Relaxed structures: Mo6GaSi

In Mo6GaSi, one Si atom in 4 was replaced by Al, As or In. All runs used one cell of 32 atoms, in which the atoms and the lattice relaxed.

Mo6GaSi (Pm-3), relaxed in PBEsol:
{"group": "Pm-3", "cell": {"a": 4.886}, "sites": [["Ga", "1a", 0, 0, 0], ["Mo", "6g", 0, 0.2521, 0.5], ["Si", "1b", 0.5, 0.5, 0.5]]}

Mo6GaSi (Pm-3), relaxed in HSE06:
{"group": "Pm-3", "cell": {"a": 4.889}, "sites": [["Ga", "1a", 0, 0, 0], ["Mo", "6g", 0, 0.2525, 0.5], ["Si", "1b", 0.5, 0.5, 0.5]]}

Al substituting for Si in Mo6GaSi (Pm-3), 1 in 4, relaxed in r2SCAN:
{"group": "Im-3", "cell": {"a": 9.839}, "sites": [["Al", "2a", 0, 0, 0], ["Ga", "8c", 0.25, 0.25, 0.25], ["Mo", "24g", 0, 0.2497, 0.376], ["Mo", "24g", 0, 0.2519, 0.1243], ["Si", "6b", 0, 0, 0.5]]}

Al substituting for Si in Mo6GaSi (Pm-3), 1 in 4, relaxed in PBEsol:
{"group": "Im-3", "cell": {"a": 9.788}, "sites": [["Al", "2a", 0, 0, 0], ["Ga", "8c", 0.25, 0.25, 0.25], ["Mo", "24g", 0, 0.2497, 0.376], ["Mo", "24g", 0, 0.2518, 0.1244], ["Si", "6b", 0, 0, 0.5]]}

Al substituting for Si in Mo6GaSi (Pm-3), 1 in 4, relaxed in HSE06:
{"group": "Im-3", "cell": {"a": 9.793}, "sites": [["Al", "2a", 0, 0, 0], ["Ga", "8c", 0.25, 0.25, 0.25], ["Mo", "24g", 0, 0.2497, 0.3761], ["Mo", "24g", 0, 0.2518, 0.1242], ["Si", "6b", 0, 0, 0.5]]}

As substituting for Si in Mo6GaSi (Pm-3), 1 in 4, relaxed in r2SCAN:
{"group": "Im-3", "cell": {"a": 9.834}, "sites": [["As", "2a", 0, 0, 0], ["Ga", "8c", 0.25, 0.25, 0.25], ["Mo", "24g", 0, 0.2507, 0.3763], ["Mo", "24g", 0, 0.252, 0.1244], ["Si", "6b", 0, 0, 0.5]]}

As substituting for Si in Mo6GaSi (Pm-3), 1 in 4, relaxed in PBEsol:
{"group": "Im-3", "cell": {"a": 9.783}, "sites": [["As", "2a", 0, 0, 0], ["Ga", "8c", 0.25, 0.25, 0.25], ["Mo", "24g", 0, 0.2507, 0.3762], ["Mo", "24g", 0, 0.2518, 0.1244], ["Si", "6b", 0, 0, 0.5]]}

As substituting for Si in Mo6GaSi (Pm-3), 1 in 4, relaxed in HSE06:
{"group": "Im-3", "cell": {"a": 9.787}, "sites": [["As", "2a", 0, 0, 0], ["Ga", "8c", 0.25, 0.25, 0.25], ["Mo", "24g", 0, 0.2507, 0.3765], ["Mo", "24g", 0, 0.2518, 0.1242], ["Si", "6b", 0, 0, 0.5]]}

In substituting for Si in Mo6GaSi (Pm-3), 1 in 4, relaxed in r2SCAN:
{"group": "Im-3", "cell": {"a": 9.876}, "sites": [["Ga", "8c", 0.25, 0.25, 0.25], ["In", "2a", 0, 0, 0], ["Mo", "24g", 0, 0.2502, 0.3762], ["Mo", "24g", 0, 0.2568, 0.1257], ["Si", "6b", 0, 0, 0.5]]}

In substituting for Si in Mo6GaSi (Pm-3), 1 in 4, relaxed in PBEsol:
{"group": "Im-3", "cell": {"a": 9.824}, "sites": [["Ga", "8c", 0.25, 0.25, 0.25], ["In", "2a", 0, 0, 0], ["Mo", "24g", 0, 0.2502, 0.3761], ["Mo", "24g", 0, 0.2567, 0.1256], ["Si", "6b", 0, 0, 0.5]]}

In substituting for Si in Mo6GaSi (Pm-3), 1 in 4, relaxed in HSE06:
{"group": "Im-3", "cell": {"a": 9.83}, "sites": [["Ga", "8c", 0.25, 0.25, 0.25], ["In", "2a", 0, 0, 0], ["Mo", "24g", 0, 0.2503, 0.3763], ["Mo", "24g", 0, 0.2568, 0.1257], ["Si", "6b", 0, 0, 0.5]]}
